Relaxed structures from a DFT study of MoCl5 adsorbed on bare C54-TiSi2(001)

They can include metastable forms and reference structures, such as a clean host or a free molecule. Learned potentials proposed many of the starting structures, and made any amorphous part.

A slab (5 Cl, 1 Mo, 64 Si and 32 Ti atoms), relaxed in optB88-vdW with the first 48 atoms held:
102
Lattice="12.6778 0 0 -1.7814 12.6219 0 0 0 27.2808" pbc="T T F"
Si 5.014 0.257 5.052
Ti 2.265 0.789 5.052
Si 12.195 1.321 5.052
Si 9.545 1.835 5.052
Ti 6.797 2.366 5.052
Si 4.05 2.899 5.052
Si 1.398 3.412 5.052
Ti 11.329 3.945 5.052
Si 8.581 4.476 5.052
Si 5.93 4.99 5.052
Ti 3.183 5.522 5.052
Si 0.434 6.054 5.052
Si 10.462 6.568 5.052
Ti 7.714 7.1 5.052
Si 4.966 7.632 5.052
Si 2.316 8.146 5.052
Ti -0.433 8.677 5.052
Si 9.498 9.21 5.052
Si 6.847 9.723 5.052
Ti 4.099 10.256 5.052
Si 1.351 10.787 5.052
Si -1.299 11.3 5.052
Ti 8.631 11.833 5.052
Si 5.883 12.365 5.052
Ti 0 0 7.201
Si 9.93 0.532 7.201
Si 7.279 1.046 7.201
Ti 4.532 1.578 7.201
Si 1.783 2.11 7.201
Si 11.811 2.623 7.201
Ti 9.063 3.156 7.201
Si 6.315 3.688 7.201
Si 3.665 4.201 7.201
Ti 0.916 4.733 7.201
Si 10.847 5.265 7.201
Si 8.196 5.779 7.201
Ti 5.448 6.311 7.201
Si 2.701 6.843 7.201
Si 0.049 7.357 7.201
Ti 9.98 7.889 7.201
Si 7.231 8.421 7.201
Si 4.581 8.934 7.201
Ti 1.834 9.466 7.201
Si -0.914 9.999 7.201
Si 9.113 10.512 7.201
Ti 6.364 11.045 7.201
Si 3.617 11.576 7.201
Si 0.966 12.089 7.201
Si 0.886 1.083 9.348
Si 8.142 2.12 9.331
Si 9.998 4.217 9.329
Si 1.849 5.751 9.349
Ti 11.786 6.308 9.317
Si 9.056 6.845 9.341
Si 6.362 7.357 9.346
Si 0.926 8.397 9.339
Si 5.434 10.028 9.343
Si 7.306 12.079 9.333
Ti 6.349 0.001 9.382
Si 3.603 0.577 9.419
Ti 10.858 1.584 9.403
Si 5.447 2.598 9.401
Ti 2.727 3.15 9.402
Si -0.01 3.713 9.416
Ti 7.263 4.737 9.424
Si 4.544 5.225 9.371
Ti 3.656 7.888 9.406
Si 10.926 8.909 9.41
Ti 8.167 9.468 9.405
Si 2.721 10.539 9.376
Ti 0.019 11.033 9.411
Si 10.002 11.535 9.365
Ti 8.691 0.806 11.444
Si 10.367 3.086 11.442
Ti 5.86 8.697 11.45
Si -0.497 12.546 11.422
Si 11.387 0.084 11.457
Si 7.821 3.255 11.465
Si 2.127 4.552 11.47
Si -0.469 5.097 11.546
Ti 9.518 5.542 11.468
Si 6.723 6.246 11.491
Si 4.142 6.401 11.488
Ti 1.401 7.067 11.484
Si 11.375 7.528 11.544
Si 8.745 8.03 11.461
Si 3.115 9.339 11.502
Si 0.556 9.52 11.455
Si 7.611 10.913 11.47
Si 5.049 11.22 11.482
Si 5.995 1.28 11.563
Si 3.111 1.845 11.646
Ti 4.986 3.866 11.581
Ti 2.269 11.9 11.583
Ti 0.368 2.354 11.679
Ti 10.489 10.242 11.658
Mo 4.708 1.476 13.508
Cl 0.197 2.39 13.934
Cl 10.599 10.227 13.915
Cl 1.849 11.968 13.927
Cl 4.921 3.866 13.963
Cl 5.929 1.112 15.481

A slab (64 Si and 32 Ti atoms), relaxed in vdW-DF2 with the first 48 atoms held:
96
Lattice="12.8861 0 0 -1.8106 12.8293 0 0 0 27.729" pbc="T T F"
Si 5.096 0.261 5.135
Ti 2.303 0.802 5.135
Si 12.396 1.342 5.135
Si 9.702 1.865 5.135
Ti 6.909 2.405 5.135
Si 4.116 2.946 5.135
Si 1.421 3.468 5.135
Ti 11.515 4.009 5.135
Si 8.722 4.55 5.135
Si 6.028 5.072 5.135
Ti 3.235 5.613 5.135
Si 0.442 6.154 5.135
Si 10.634 6.676 5.135
Ti 7.841 7.217 5.135
Si 5.048 7.757 5.135
Si 2.354 8.28 5.135
Ti -0.44 8.82 5.135
Si 9.654 9.361 5.135
Si 6.959 9.883 5.135
Ti 4.166 10.424 5.135
Si 1.373 10.964 5.135
Si -1.321 11.486 5.135
Ti 8.773 12.027 5.135
Si 5.979 12.568 5.135
Ti 0 0 7.319
Si 10.093 0.541 7.319
Si 7.399 1.063 7.319
Ti 4.606 1.604 7.319
Si 1.813 2.144 7.319
Si 12.005 2.666 7.319
Ti 9.212 3.207 7.319
Si 6.419 3.749 7.319
Si 3.725 4.27 7.319
Ti 0.931 4.811 7.319
Si 11.025 5.352 7.319
Si 8.331 5.873 7.319
Ti 5.538 6.415 7.319
Si 2.745 6.956 7.319
Si 0.05 7.478 7.319
Ti 10.144 8.019 7.319
Si 7.35 8.559 7.319
Si 4.656 9.081 7.319
Ti 1.864 9.622 7.319
Si -0.929 10.163 7.319
Si 9.262 10.685 7.319
Ti 6.469 11.226 7.319
Si 3.677 11.766 7.319
Si 0.982 12.288 7.319
Si 3.754 0.483 9.456
Si 0.809 1.099 9.485
Si 8.263 2.195 9.463
Si -0.109 3.78 9.495
Si 10.151 4.228 9.548
Si 4.544 5.342 9.496
Si 1.935 5.875 9.537
Si 6.537 7.476 9.45
Ti 3.746 7.99 9.502
Si 0.923 8.621 9.498
Si 11.152 9.033 9.486
Ti 8.326 9.628 9.522
Si 5.599 10.192 9.542
Si 2.839 10.604 9.476
Si 10.282 11.729 9.481
Si 7.326 12.321 9.456
Ti 11.02 1.597 9.609
Si 5.472 2.612 9.557
Ti 2.747 3.222 9.556
Ti 7.321 4.843 9.596
Ti -0.88 6.403 9.562
Si 9.151 6.989 9.556
Ti 0.055 11.241 9.597
Ti 4.635 12.819 9.565
Si 2.355 0.931 11.378
Si 8.761 11.894 11.367
Si 5.373 6.504 11.517
Ti 8.622 0.782 11.603
Ti 0.342 2.449 11.611
Ti 9.666 5.648 11.644
Ti 1.277 7.222 11.581
Ti 6.241 8.858 11.601
Si 3.418 9.485 11.611
Ti 10.773 10.364 11.602
Ti 2.483 11.982 11.599
Si 7.557 3.099 11.657
Ti 5.014 3.972 11.659
Si 2.386 4.772 11.741
Si -0.112 4.951 11.714
Si 11.323 7.82 11.696
Si 8.906 8.253 11.727
Si 5.335 11.309 11.745
Si 5.66 1.428 11.755
Si 10.149 3.077 11.814
Si 0.938 9.777 11.783
Si 7.214 5.287 12.52
Si 11.167 1.099 12.557
Si -0.064 11.741 12.579
